Relaxed surfaces of CuSiPSe (R3m)

Miller indices refer to the conventional cell with roughly a = 3.8 Å, c = 18.9 Å. A slab's termination, or an adsorbate's site, needn't be the most stable one. Unless it was free, the lattice is the bulk crystal's, which may come from another functional.

A (11-20) slab (4 Cu, 4 P, 4 Se and 4 Si atoms), relaxed in RPBE with the first 8 atoms held:
16
Lattice="6.6347 0 0 2.2116 6.3882 0 0 0 19.8858" pbc="T T F"
Cu 3.317 0.019 8.985
P 3.317 2.258 8.985
Si 1.106 3.174 8.985
Se 7.74 5.451 8.985
Cu 6.635 0.019 10.901
P 6.635 2.258 10.901
Si 4.423 3.174 10.901
Se 4.423 5.451 10.901
Se 4.551 5.333 6.662
P 6.752 2.345 7.133
Cu 0.472 0.155 7.527
Si 4.799 3.328 7.6
Si 1.482 3.328 12.286
Cu 3.79 0.155 12.358
P 3.435 2.345 12.753
Se 7.869 5.333 13.224

A (11-20) slab with CO added as an adsorbate (1 C, 4 Cu, 1 O, 4 P, 4 Se and 4 Si atoms), relaxed in RPBE with the first 8 atoms held:
18
Lattice="6.6347 0 0 2.2116 6.3882 0 0 0 19.8858" pbc="T T F"
Se 4.551 5.333 5.412
P 6.752 2.345 5.883
Cu 0.472 0.155 6.277
Si 4.799 3.328 6.35
Cu 3.317 0.019 7.735
P 3.317 2.258 7.735
Si 1.106 3.174 7.735
Se 7.74 5.451 7.735
P 6.668 2.297 9.686
Si 4.44 3.16 9.665
Se 4.435 5.485 9.697
Cu 8.678 5.974 9.968
Si 1.486 3.615 10.915
P 3.33 2.459 11.483
Cu 3.118 0.142 11.79
Se 7.628 5.453 12.118
C 4.516 6.145 13.437
O 4.173 6.007 14.524

A (11-20) slab with CO added as an adsorbate (1 C, 4 Cu, 1 O, 4 P, 4 Se and 4 Si atoms), relaxed in RPBE with the first 8 atoms held:
18
Lattice="6.6347 0 0 2.2116 6.3882 0 0 0 19.8858" pbc="T T F"
Se 4.551 5.333 5.412
P 6.752 2.345 5.883
Cu 0.472 0.155 6.277
Si 4.799 3.328 6.35
Cu 3.317 0.019 7.735
P 3.317 2.258 7.735
Si 1.106 3.174 7.735
Se 7.74 5.451 7.735
P 6.652 2.258 9.631
Si 4.435 3.15 9.654
Se 4.367 5.459 9.666
Cu 8.677 6.359 9.871
Cu 3.762 0.112 11.109
Si 1.423 3.204 11.221
P 3.49 2.315 11.526
Se 7.844 5.347 12.025
C 7.296 2.424 12.83
O 6.881 2.106 13.85

A (11-20) slab with CO2H added as an adsorbate (1 C, 4 Cu, 1 H, 2 O, 4 P, 4 Se and 4 Si atoms), relaxed in RPBE with the first 8 atoms held:
20
Lattice="6.6347 0 0 2.2116 6.3882 0 0 0 19.8858" pbc="T T F"
Se 4.551 5.333 5.412
P 6.752 2.345 5.883
Cu 0.472 0.155 6.277
Si 4.799 3.328 6.35
Cu 3.317 0.019 7.735
P 3.317 2.258 7.735
Si 1.106 3.174 7.735
Se 7.74 5.451 7.735
P 6.675 2.282 9.644
Si 4.454 3.129 9.648
Se 4.4 5.471 9.677
Cu 8.719 6.367 9.844
Cu 3.807 0.067 11.161
P 3.427 2.254 11.417
Si 1.317 3.082 11.434
Se 7.949 5.335 11.922
C 7.325 2.237 13.106
O 6.12 2.716 13.525
O 1.338 1.415 13.729
H 5.902 2.258 14.367

A (11-20) slab with CO2H added as an adsorbate (1 C, 4 Cu, 1 H, 2 O, 4 P, 4 Se and 4 Si atoms), relaxed in RPBE with the first 8 atoms held:
20
Lattice="6.6347 0 0 2.2116 6.3882 0 0 0 19.8858" pbc="T T F"
Se 4.551 5.333 5.412
P 6.752 2.345 5.883
Cu 0.472 0.155 6.277
Si 4.799 3.328 6.35
Cu 3.317 0.019 7.735
P 3.317 2.258 7.735
Si 1.106 3.174 7.735
Se 7.74 5.451 7.735
P 6.676 2.284 9.642
Si 4.465 3.128 9.637
Se 4.401 5.466 9.678
Cu 8.725 6.369 9.837
Cu 3.829 0.062 11.138
P 3.42 2.248 11.392
Si 1.322 3.092 11.414
Se 7.971 5.344 11.92
C 7.245 2.333 13.095
O 6.054 2.175 13.273
H 2.411 2.226 13.785
O 1.495 2.055 14.095

A (11-20) slab (4 Cu, 4 P, 4 Se and 4 Si atoms), relaxed in RPBE with the first 8 atoms held:
16
Lattice="6.6347 0 0 2.2116 6.3882 0 0 0 19.8858" pbc="T T F"
Se 4.551 5.333 5.412
P 6.752 2.345 5.883
Cu 0.472 0.155 6.277
Si 4.799 3.328 6.35
Cu 3.317 0.019 7.735
P 3.317 2.258 7.735
Si 1.106 3.174 7.735
Se 7.74 5.451 7.735
P 6.668 2.3 9.68
Si 4.449 3.17 9.664
Se 4.376 5.491 9.661
Cu 8.601 5.962 10.007
Si 1.503 3.579 10.922
Cu 3.641 0.246 11.183
P 3.391 2.469 11.51
Se 7.646 5.384 12.201
